Relaxed surfaces of GeZn9Ni12Sn2 (P-3m1)

Miller indices refer to the conventional cell with roughly a = 8.2 Å, c = 5.0 Å. A slab's termination, or an adsorbate's site, needn't be the most stable one. Unless it was free, the lattice is the bulk crystal's, which may come from another functional.

A (11-20) slab with H added as an adsorbate (Ge6HNi72Sn12Zn54), relaxed in r2SCAN with the first 72 atoms held:
145
Lattice="10.0832 0 0 0 14.2215 0 0 0 24.6334" pbc="T T F"
Zn 3.318 1.191 5.846
Zn 8.36 1.191 5.846
Zn 1.723 13.03 5.846
Zn 6.765 13.03 5.846
Zn 0.011 3.594 5.879
Zn 5.053 3.594 5.879
Zn 1.724 5.946 5.871
Zn 6.765 5.946 5.871
Zn 3.318 8.275 5.871
Zn 8.36 8.275 5.871
Zn 5.031 10.627 5.879
Zn 10.072 10.627 5.879
Ni 0.737 1.078 6.087
Ni 5.779 1.078 6.087
Ni 2.595 3.664 6.094
Ni 7.636 3.664 6.094
Ni 2.447 10.558 6.094
Ni 7.489 10.558 6.094
Ni 4.304 13.143 6.087
Ni 9.346 13.143 6.087
Ni 4.218 5.94 6.192
Ni 9.26 5.94 6.192
Ni 0.824 8.281 6.192
Ni 5.865 8.281 6.192
Ni 2.521 0 8.016
Ni 7.562 0 8.016
Sn 1.627 2.388 8.016
Ni 4.153 2.363 8.014
Sn 6.669 2.388 8.016
Ni 9.195 2.363 8.014
Ni 0.819 4.852 8.023
Ni 5.861 4.852 8.023
Ge 0 7.111 8.038
Ni 2.521 7.111 8.023
Ge 5.042 7.111 8.038
Ni 7.562 7.111 8.023
Ni 4.222 9.37 8.023
Ni 9.264 9.37 8.023
Sn 3.415 11.834 8.016
Sn 8.456 11.834 8.016
Ni 0.888 11.859 8.014
Ni 5.93 11.859 8.014
Zn 0 0 8.125
Zn 5.042 0 8.125
Zn 3.352 4.745 8.1
Zn 8.394 4.745 8.1
Zn 1.69 9.476 8.1
Zn 6.731 9.476 8.1
Ni 4.253 5.978 9.995
Ni 9.295 5.978 9.995
Ni 0.788 8.244 9.995
Ni 5.83 8.244 9.995
Zn 3.329 1.183 10.09
Zn 8.371 1.183 10.09
Zn 0 3.555 10.085
Ni 2.521 3.555 10.085
Zn 5.042 3.555 10.085
Ni 7.562 3.555 10.085
Zn 1.712 5.928 10.081
Zn 6.754 5.928 10.081
Zn 3.329 8.293 10.081
Zn 8.371 8.293 10.081
Zn 0 10.666 10.085
Ni 2.521 10.666 10.085
Zn 5.042 10.666 10.085
Ni 7.562 10.666 10.085
Zn 1.712 13.039 10.09
Zn 6.754 13.039 10.09
Ni 0.788 1.133 10.175
Ni 5.83 1.133 10.175
Ni 4.253 13.088 10.175
Ni 9.295 13.088 10.175
Ni 2.526 0.005 12.126
Ni 4.282 2.26 12.127
Ni 9.323 2.264 12.141
Zn 1.731 2.369 12.138
Zn 6.775 2.364 12.138
Ni 5.943 4.739 12.137
Ni 2.511 7.098 12.109
Zn 5.035 7.113 12.116
Ni 7.551 7.103 12.111
Zn 10.076 7.11 12.115
Sn 1.623 9.493 12.15
Ni 4.152 9.505 12.126
Ni 9.19 9.491 12.122
Zn 3.313 11.859 12.139
Ni 5.802 11.94 12.147
Zn 8.355 11.854 12.141
Ni 0.763 11.951 12.134
Ni 7.568 14.217 12.134
Ni 0.905 4.745 12.151
Sn 3.429 4.721 12.164
Sn 8.472 4.719 12.161
Sn 6.663 9.493 12.162
Ge 0.006 14.219 12.171
Ge 5.05 14.214 12.167
Ni 0.843 1.169 14.124
Zn 3.352 1.179 14.141
Ni 5.885 1.154 14.118
Zn 8.391 1.17 14.149
Zn 3.331 8.281 14.118
Zn 8.372 8.272 14.123
Zn 1.727 13.034 14.136
Ni 4.235 13.032 14.123
Zn 6.765 13.018 14.145
Ni 9.277 13.035 14.128
Zn 0.048 3.545 14.185
Ni 2.515 3.5 14.248
Zn 5.084 3.529 14.162
Zn 6.788 5.921 14.153
Zn 1.757 5.953 14.176
Ni 0.777 8.231 14.234
Zn 5.004 10.636 14.223
Ni 2.537 10.704 14.234
Zn 10.057 10.662 14.175
Ni 7.557 3.49 14.25
Ni 4.294 5.989 14.264
Ni 9.346 5.981 14.253
Ni 5.808 8.222 14.254
Ni 7.592 10.697 14.25
Ni 4.207 2.347 16.071
Ni 9.247 2.334 16.074
Ni 5.921 4.768 16.091
Ni 0.878 4.851 16.106
Ni 7.657 7.088 16.109
Ni 9.259 9.324 16.085
Ni 5.953 11.845 16.084
Ni 0.909 11.851 16.064
Ni 2.554 14.209 16.066
Ni 7.599 14.182 16.074
Zn 3.407 4.733 16.227
Zn 8.455 4.722 16.221
Ni 2.654 7.132 16.173
Ni 4.207 9.215 16.171
Zn 6.742 9.434 16.224
Zn 1.646 9.475 16.214
Zn 0.034 14.202 16.19
Zn 5.072 14.201 16.186
Ge 5.206 7.02 16.327
Ge 0.066 7.094 16.347
Sn 6.725 2.337 16.607
Sn 1.678 2.378 16.598
Sn 3.438 11.804 16.567
Sn 8.478 11.793 16.602
H 3.014 8.492 17.072

A (11-20) slab with H added as an adsorbate (Ge6HNi72Sn12Zn54), relaxed in r2SCAN with the first 72 atoms held:
145
Lattice="10.0832 0 0 0 14.2215 0 0 0 24.6334" pbc="T T F"
Sn 1.638 2.394 5.547
Sn 6.68 2.394 5.547
Sn 3.403 11.827 5.547
Sn 8.445 11.827 5.547
Ge 0 7.111 5.775
Ge 5.042 7.111 5.775
Zn 0 0 5.941
Zn 5.042 0 5.941
Zn 3.351 4.755 5.902
Zn 8.393 4.755 5.902
Zn 1.69 9.467 5.902
Zn 6.732 9.467 5.902
Ni 0.819 4.858 6.035
Ni 5.861 4.858 6.035
Ni 2.521 7.111 6.022
Ni 7.562 7.111 6.022
Ni 4.223 9.364 6.035
Ni 9.264 9.364 6.035
Ni 2.521 0 6.056
Ni 7.562 0 6.056
Ni 4.166 2.367 6.066
Ni 9.207 2.367 6.066
Ni 0.876 11.855 6.066
Ni 5.917 11.855 6.066
Ni 2.509 3.516 7.905
Ni 7.551 3.516 7.905
Ni 4.265 5.983 7.873
Ni 9.307 5.983 7.873
Ni 0.776 8.238 7.873
Ni 5.818 8.238 7.873
Ni 2.532 10.705 7.905
Ni 7.574 10.705 7.905
Ni 0.812 1.161 8.021
Zn 3.322 1.186 7.986
Ni 5.853 1.161 8.021
Zn 8.364 1.186 7.986
Zn 0.033 3.548 7.963
Zn 5.074 3.548 7.963
Zn 1.715 5.933 7.983
Zn 6.757 5.933 7.983
Zn 3.327 8.289 7.983
Zn 8.368 8.289 7.983
Zn 5.009 10.674 7.963
Zn 10.05 10.674 7.963
Zn 1.719 13.035 7.986
Zn 6.761 13.035 7.986
Ni 4.23 13.061 8.021
Ni 9.272 13.061 8.021
Ge 0 0 9.995
Ni 2.521 0 9.995
Ge 5.042 0 9.995
Ni 7.562 0 9.995
Ni 4.253 2.266 9.995
Ni 9.295 2.266 9.995
Zn 1.712 2.365 9.995
Zn 6.754 2.365 9.995
Ni 0.902 4.74 9.995
Sn 3.432 4.74 9.995
Ni 5.944 4.74 9.995
Sn 8.473 4.74 9.995
Zn 0 7.111 9.995
Ni 2.521 7.111 9.995
Zn 5.042 7.111 9.995
Ni 7.562 7.111 9.995
Sn 1.61 9.481 9.995
Ni 4.14 9.481 9.995
Sn 6.652 9.481 9.995
Ni 9.181 9.481 9.995
Zn 3.329 11.856 9.995
Zn 8.371 11.856 9.995
Ni 0.788 11.955 9.995
Ni 5.83 11.955 9.995
Ni 9.281 13.088 11.934
Ni 0.794 1.138 11.982
Ni 5.842 1.149 11.96
Ni 7.566 3.544 12.049
Ni 2.506 10.68 12.044
Ni 7.536 10.659 12.036
Zn 10.073 10.661 12.043
Zn 6.737 13.043 12.044
Ni 4.237 13.072 11.95
Zn 3.333 1.173 12.062
Zn 8.375 1.177 12.065
Ni 2.523 3.528 12.053
Zn 0.003 3.557 12.067
Zn 5.044 3.565 12.062
Zn 1.732 5.923 12.053
Zn 6.772 5.938 12.055
Ni 4.276 5.998 12.129
Ni 9.316 5.986 12.13
Ni 0.791 8.238 12.134
Zn 3.337 8.302 12.058
Zn 8.375 8.299 12.065
Zn 5.033 10.666 12.067
Zn 1.693 13.039 12.062
Ni 5.847 8.265 12.17
Zn 5.005 0.011 13.999
Zn 3.367 4.751 14.015
Zn 8.408 4.752 14.026
Zn 1.715 9.462 14.029
Zn 10.042 14.181 14.044
Sn 1.615 2.386 14.141
Ni 4.143 2.372 14.13
Sn 6.662 2.396 14.123
Ni 9.188 2.353 14.138
Ni 0.836 4.863 14.115
Ni 5.879 4.864 14.109
Ge 0.005 7.116 14.092
Ni 2.533 7.108 14.111
Ge 5.051 7.116 14.104
Ni 7.567 7.126 14.12
Ni 4.24 9.374 14.129
Ni 9.294 9.397 14.12
Zn 6.764 9.516 14.101
Ni 0.875 11.813 14.126
Sn 3.407 11.836 14.109
Sn 8.45 11.843 14.054
Ni 5.927 11.885 14.131
Ni 2.483 14.216 14.133
Ni 7.518 14.211 14.13
Ni 4.222 5.939 15.941
Ni 9.259 5.961 15.94
Ni 0.832 8.281 15.937
Ni 0.681 1.047 16.046
Ni 5.729 1.097 16.037
Ni 2.606 3.696 16.029
Ni 7.645 3.676 16.033
Ni 5.867 8.285 15.957
Ni 2.481 10.554 16.035
Ni 4.245 13.154 16.043
Ni 7.592 10.711 16.12
Ni 9.226 13.021 16.13
Zn 0.014 3.612 16.247
Zn 8.36 8.322 16.247
Zn 5.073 10.647 16.242
Zn 3.273 1.203 16.286
Zn 8.321 1.164 16.278
Zn 5.059 3.605 16.255
Zn 1.724 5.963 16.269
Zn 6.768 5.955 16.265
Zn 3.326 8.267 16.265
Zn 0.042 10.609 16.285
Zn 1.661 13.009 16.275
Zn 6.682 13.07 16.311
H 8.499 11.79 17.019

A (11-20) slab with O added as an adsorbate (Ge6Ni72OSn12Zn54), relaxed in r2SCAN with the first 72 atoms held:
145
Lattice="10.0832 0 0 0 14.2215 0 0 0 24.6334" pbc="T T F"
Sn 1.638 2.394 5.547
Sn 6.68 2.394 5.547
Sn 3.403 11.827 5.547
Sn 8.445 11.827 5.547
Ge 0 7.111 5.775
Ge 5.042 7.111 5.775
Zn 0 0 5.941
Zn 5.042 0 5.941
Zn 3.351 4.755 5.902
Zn 8.393 4.755 5.902
Zn 1.69 9.467 5.902
Zn 6.732 9.467 5.902
Ni 0.819 4.858 6.035
Ni 5.861 4.858 6.035
Ni 2.521 7.111 6.022
Ni 7.562 7.111 6.022
Ni 4.223 9.364 6.035
Ni 9.264 9.364 6.035
Ni 2.521 0 6.056
Ni 7.562 0 6.056
Ni 4.166 2.367 6.066
Ni 9.207 2.367 6.066
Ni 0.876 11.855 6.066
Ni 5.917 11.855 6.066
Ni 2.509 3.516 7.905
Ni 7.551 3.516 7.905
Ni 4.265 5.983 7.873
Ni 9.307 5.983 7.873
Ni 0.776 8.238 7.873
Ni 5.818 8.238 7.873
Ni 2.532 10.705 7.905
Ni 7.574 10.705 7.905
Ni 0.812 1.161 8.021
Zn 3.322 1.186 7.986
Ni 5.853 1.161 8.021
Zn 8.364 1.186 7.986
Zn 0.033 3.548 7.963
Zn 5.074 3.548 7.963
Zn 1.715 5.933 7.983
Zn 6.757 5.933 7.983
Zn 3.327 8.289 7.983
Zn 8.368 8.289 7.983
Zn 5.009 10.674 7.963
Zn 10.05 10.674 7.963
Zn 1.719 13.035 7.986
Zn 6.761 13.035 7.986
Ni 4.23 13.061 8.021
Ni 9.272 13.061 8.021
Ge 0 0 9.995
Ni 2.521 0 9.995
Ge 5.042 0 9.995
Ni 7.562 0 9.995
Ni 4.253 2.266 9.995
Ni 9.295 2.266 9.995
Zn 1.712 2.365 9.995
Zn 6.754 2.365 9.995
Ni 0.902 4.74 9.995
Sn 3.432 4.74 9.995
Ni 5.944 4.74 9.995
Sn 8.473 4.74 9.995
Zn 0 7.111 9.995
Ni 2.521 7.111 9.995
Zn 5.042 7.111 9.995
Ni 7.562 7.111 9.995
Sn 1.61 9.481 9.995
Ni 4.14 9.481 9.995
Sn 6.652 9.481 9.995
Ni 9.181 9.481 9.995
Zn 3.329 11.856 9.995
Zn 8.371 11.856 9.995
Ni 0.788 11.955 9.995
Ni 5.83 11.955 9.995
Ni 5.835 1.168 11.947
Ni 4.215 13.079 11.938
Ni 0.784 1.168 11.955
Ni 2.496 3.553 12.045
Ni 7.524 3.559 12.038
Zn 6.742 5.95 12.049
Ni 2.482 10.714 12.029
Ni 7.513 10.709 12.033
Zn 10.041 10.678 12.048
Ni 9.255 13.101 11.963
Zn 3.321 1.193 12.081
Zn 8.374 1.211 12.088
Zn 5.003 3.567 12.09
Zn 10.055 3.577 12.077
Zn 1.698 5.931 12.068
Ni 4.241 6.001 12.139
Ni 9.283 6.023 12.113
Ni 0.742 8.247 12.115
Zn 3.292 8.316 12.054
Ni 5.79 8.252 12.124
Zn 8.33 8.324 12.058
Zn 5.002 10.673 12.059
Zn 1.675 13.084 12.071
Zn 6.714 13.067 12.051
Zn 4.978 0.023 13.972
Zn 10.015 0.042 14.026
Zn 3.331 4.766 14.037
Zn 8.366 4.796 13.992
Zn 1.642 9.503 13.992
Zn 6.682 9.509 14.012
Ni 7.478 0.026 14.129
Sn 6.628 2.428 14.132
Ni 0.779 4.861 14.15
Ni 5.854 4.909 14.114
Ni 2.49 7.146 14.105
Ge 10.056 7.142 14.094
Ge 5.011 7.157 14.092
Ni 7.534 7.151 14.117
Ni 4.166 9.408 14.115
Ni 9.22 9.404 14.11
Ni 0.81 11.876 14.097
Sn 3.339 11.87 14.113
Ni 5.85 11.891 14.122
Sn 8.382 11.859 14.104
Ni 2.458 0.063 14.193
Sn 1.587 2.427 14.153
Ni 4.089 2.358 14.208
Ni 9.174 2.447 14.208
Ni 4.182 5.998 15.939
Ni 9.215 5.968 15.932
Ni 5.817 8.348 15.939
Ni 0.779 8.361 15.926
Ni 5.656 1.098 16.025
Ni 7.647 3.754 16.017
Ni 2.353 10.572 16.017
Ni 7.41 10.594 16.034
Ni 4.191 13.209 16.032
Ni 9.212 13.151 16.051
Ni 0.563 1.006 16.154
Ni 2.675 3.856 16.157
Zn 8.202 1.204 16.293
Zn 5.107 3.682 16.264
Zn 6.725 6.02 16.276
Zn 1.678 6.067 16.267
Zn 3.278 8.323 16.268
Zn 8.317 8.314 16.263
Zn 4.946 10.688 16.258
Zn 9.98 10.672 16.27
Zn 1.604 12.991 16.284
Zn 6.652 13.046 16.295
Zn 3.231 1.228 16.415
Zn 10.077 3.668 16.37
O 1.612 2.442 16.898

A (11-20) slab with O added as an adsorbate (Ge6Ni72OSn12Zn54), relaxed in r2SCAN with the first 72 atoms held:
145
Lattice="10.0832 0 0 0 14.2215 0 0 0 24.6334" pbc="T T F"
Sn 1.638 2.394 5.547
Sn 6.68 2.394 5.547
Sn 3.403 11.827 5.547
Sn 8.445 11.827 5.547
Ge 0 7.111 5.775
Ge 5.042 7.111 5.775
Zn 0 0 5.941
Zn 5.042 0 5.941
Zn 3.351 4.755 5.902
Zn 8.393 4.755 5.902
Zn 1.69 9.467 5.902
Zn 6.732 9.467 5.902
Ni 0.819 4.858 6.035
Ni 5.861 4.858 6.035
Ni 2.521 7.111 6.022
Ni 7.562 7.111 6.022
Ni 4.223 9.364 6.035
Ni 9.264 9.364 6.035
Ni 2.521 0 6.056
Ni 7.562 0 6.056
Ni 4.166 2.367 6.066
Ni 9.207 2.367 6.066
Ni 0.876 11.855 6.066
Ni 5.917 11.855 6.066
Ni 2.509 3.516 7.905
Ni 7.551 3.516 7.905
Ni 4.265 5.983 7.873
Ni 9.307 5.983 7.873
Ni 0.776 8.238 7.873
Ni 5.818 8.238 7.873
Ni 2.532 10.705 7.905
Ni 7.574 10.705 7.905
Ni 0.812 1.161 8.021
Zn 3.322 1.186 7.986
Ni 5.853 1.161 8.021
Zn 8.364 1.186 7.986
Zn 0.033 3.548 7.963
Zn 5.074 3.548 7.963
Zn 1.715 5.933 7.983
Zn 6.757 5.933 7.983
Zn 3.327 8.289 7.983
Zn 8.368 8.289 7.983
Zn 5.009 10.674 7.963
Zn 10.05 10.674 7.963
Zn 1.719 13.035 7.986
Zn 6.761 13.035 7.986
Ni 4.23 13.061 8.021
Ni 9.272 13.061 8.021
Ge 0 0 9.995
Ni 2.521 0 9.995
Ge 5.042 0 9.995
Ni 7.562 0 9.995
Ni 4.253 2.266 9.995
Ni 9.295 2.266 9.995
Zn 1.712 2.365 9.995
Zn 6.754 2.365 9.995
Ni 0.902 4.74 9.995
Sn 3.432 4.74 9.995
Ni 5.944 4.74 9.995
Sn 8.473 4.74 9.995
Zn 0 7.111 9.995
Ni 2.521 7.111 9.995
Zn 5.042 7.111 9.995
Ni 7.562 7.111 9.995
Sn 1.61 9.481 9.995
Ni 4.14 9.481 9.995
Sn 6.652 9.481 9.995
Ni 9.181 9.481 9.995
Zn 3.329 11.856 9.995
Zn 8.371 11.856 9.995
Ni 0.788 11.955 9.995
Ni 5.83 11.955 9.995
Ni 0.813 1.138 11.945
Ni 9.272 13.089 11.937
Ni 5.858 1.149 11.958
Zn 3.354 1.183 12.048
Ni 7.56 3.532 12.042
Zn -0.001 3.555 12.05
Ni 2.528 3.551 12.04
Zn 6.763 5.917 12.049
Ni 7.541 10.684 12.041
Ni 4.247 13.078 11.951
Zn 6.747 13.051 12.05
Zn 8.391 1.184 12.06
Zn 5.044 3.549 12.064
Zn 1.726 5.942 12.063
Ni 4.27 5.96 12.116
Ni 9.3 5.99 12.121
Ni 5.848 8.232 12.124
Zn 3.333 8.281 12.073
Zn 8.382 8.315 12.077
Ni 2.503 10.644 12.071
Zn 5.031 10.647 12.063
Zn 10.08 10.663 12.086
Zn 1.695 13.021 12.062
Ni 0.801 8.26 12.168
Zn 0.014 0.004 14.002
Zn 3.343 4.747 14.04
Zn 8.381 4.748 14.009
Zn 5.056 14.215 14.007
Ni 2.532 0.004 14.086
Sn 1.634 2.384 14.094
Ni 4.16 2.356 14.137
Sn 6.675 2.387 14.123
Ni 9.202 2.379 14.134
Ni 0.811 4.836 14.085
Ni 5.846 4.854 14.121
Ge 5.016 7.107 14.057
Ni 7.523 7.109 14.102
Ge 10.051 7.089 14.074
Ni 4.207 9.36 14.145
Zn 1.698 9.484 14.123
Zn 6.734 9.475 14.053
Sn 3.444 11.84 14.089
Ni 5.969 11.849 14.102
Sn 8.493 11.838 14.089
Ni 7.58 14.219 14.133
Ni 2.503 7.127 14.163
Ni 9.289 9.373 14.199
Ni 0.919 11.854 14.202
Ni 9.232 5.919 15.936
Ni 4.201 5.985 15.938
Ni 5.779 8.25 15.933
Ni 0.732 1.132 16.039
Ni 5.788 1.069 16.045
Ni 2.601 3.602 16.037
Ni 7.645 3.673 16.033
Ni 0.645 8.076 16.039
Ni 7.599 10.581 16.034
Ni 9.37 13.126 16.044
Ni 4.305 13.108 16.054
Zn 1.712 5.847 16.249
Ni 2.683 10.862 16.219
Zn 3.33 1.175 16.287
Zn 8.365 1.184 16.289
Zn 0.019 3.594 16.264
Zn 5.055 3.617 16.252
Zn 6.736 5.936 16.271
Zn 8.237 8.229 16.268
Zn 3.289 8.301 16.324
Zn 0.027 10.671 16.338
Zn 5.164 10.666 16.253
Zn 6.784 13.025 16.283
Zn 1.751 13.153 16.308
O 1.626 9.461 16.872

A (11-20) slab with O added as an adsorbate (Ge6Ni72OSn12Zn54), relaxed in r2SCAN with the first 72 atoms held:
145
Lattice="10.0832 0 0 0 14.2215 0 0 0 24.6334" pbc="T T F"
Sn 1.638 2.394 5.547
Sn 6.68 2.394 5.547
Sn 3.403 11.827 5.547
Sn 8.445 11.827 5.547
Ge 0 7.111 5.775
Ge 5.042 7.111 5.775
Zn 0 0 5.941
Zn 5.042 0 5.941
Zn 3.351 4.755 5.902
Zn 8.393 4.755 5.902
Zn 1.69 9.467 5.902
Zn 6.732 9.467 5.902
Ni 0.819 4.858 6.035
Ni 5.861 4.858 6.035
Ni 2.521 7.111 6.022
Ni 7.562 7.111 6.022
Ni 4.223 9.364 6.035
Ni 9.264 9.364 6.035
Ni 2.521 0 6.056
Ni 7.562 0 6.056
Ni 4.166 2.367 6.066
Ni 9.207 2.367 6.066
Ni 0.876 11.855 6.066
Ni 5.917 11.855 6.066
Ni 2.509 3.516 7.905
Ni 7.551 3.516 7.905
Ni 4.265 5.983 7.873
Ni 9.307 5.983 7.873
Ni 0.776 8.238 7.873
Ni 5.818 8.238 7.873
Ni 2.532 10.705 7.905
Ni 7.574 10.705 7.905
Ni 0.812 1.161 8.021
Zn 3.322 1.186 7.986
Ni 5.853 1.161 8.021
Zn 8.364 1.186 7.986
Zn 0.033 3.548 7.963
Zn 5.074 3.548 7.963
Zn 1.715 5.933 7.983
Zn 6.757 5.933 7.983
Zn 3.327 8.289 7.983
Zn 8.368 8.289 7.983
Zn 5.009 10.674 7.963
Zn 10.05 10.674 7.963
Zn 1.719 13.035 7.986
Zn 6.761 13.035 7.986
Ni 4.23 13.061 8.021
Ni 9.272 13.061 8.021
Ge 0 0 9.995
Ni 2.521 0 9.995
Ge 5.042 0 9.995
Ni 7.562 0 9.995
Ni 4.253 2.266 9.995
Ni 9.295 2.266 9.995
Zn 1.712 2.365 9.995
Zn 6.754 2.365 9.995
Ni 0.902 4.74 9.995
Sn 3.432 4.74 9.995
Ni 5.944 4.74 9.995
Sn 8.473 4.74 9.995
Zn 0 7.111 9.995
Ni 2.521 7.111 9.995
Zn 5.042 7.111 9.995
Ni 7.562 7.111 9.995
Sn 1.61 9.481 9.995
Ni 4.14 9.481 9.995
Sn 6.652 9.481 9.995
Ni 9.181 9.481 9.995
Zn 3.329 11.856 9.995
Zn 8.371 11.856 9.995
Ni 0.788 11.955 9.995
Ni 5.83 11.955 9.995
Ni 0.797 1.168 11.936
Ni 9.281 13.065 11.949
Ni 5.843 1.148 11.96
Ni 2.515 3.537 12.027
Ni 7.55 10.681 12.042
Ni 4.235 13.074 11.96
Zn 3.345 1.173 12.068
Zn 8.379 1.16 12.061
Zn 5.05 3.547 12.066
Ni 7.569 3.508 12.064
Zn 0.006 3.566 12.058
Zn 1.738 5.926 12.053
Zn 6.785 5.913 12.053
Ni 4.287 5.99 12.111
Ni 9.324 5.984 12.137
Ni 0.776 8.226 12.134
Ni 5.817 8.223 12.115
Zn 3.317 8.298 12.051
Zn 8.364 8.29 12.054
Zn 0.004 10.647 12.059
Ni 2.526 10.704 12.059
Zn 5.038 10.658 12.068
Zn 6.742 13.043 12.073
Zn 1.71 13.062 12.066
Zn 3.396 4.745 13.985
Zn 8.431 4.721 14.017
Zn 6.737 9.44 14.003
Zn 1.702 9.462 14.015
Zn 0.029 14.205 13.966
Zn 5.07 14.2 14.015
Ni 9.227 2.349 14.108
Sn 1.656 2.38 14.117
Ni 4.172 2.351 14.145
Ni 0.869 4.846 14.118
Ni 5.907 4.824 14.104
Ge 0.029 7.089 14.111
Ni 2.548 7.1 14.113
Ge 5.074 7.087 14.086
Ni 7.595 7.08 14.113
Ni 4.226 9.334 14.11
Ni 9.269 9.328 14.128
Ni 0.929 11.846 14.119
Sn 8.495 11.796 14.105
Ni 2.557 0.005 14.165
Sn 6.688 2.343 14.165
Sn 3.455 11.83 14.156
Ni 5.964 11.825 14.156
Ni 7.597 14.189 14.163
Ni 4.244 5.927 15.928
Ni 9.297 5.882 15.944
Ni 5.917 8.233 15.933
Ni 0.871 8.275 15.943
Ni 0.776 1.016 16.012
Ni 2.641 3.726 15.998
Ni 7.701 3.656 16.036
Ni 7.551 10.448 16.013
Ni 2.474 10.498 16.034
Ni 9.427 13.112 16.023
Ni 5.931 0.907 16.127
Ni 4.487 13.047 16.128
Zn 5.096 3.624 16.226
Zn 5.089 10.549 16.246
Zn 8.445 1.166 16.286
Zn 0.067 3.552 16.251
Zn 6.799 5.916 16.269
Zn 1.747 5.965 16.278
Zn 3.369 8.239 16.275
Zn 8.415 8.194 16.284
Zn 0.025 10.6 16.256
Zn 6.964 12.864 16.298
Zn 1.765 12.968 16.275
Zn 3.211 1.343 16.427
O 4.591 0.296 17.238
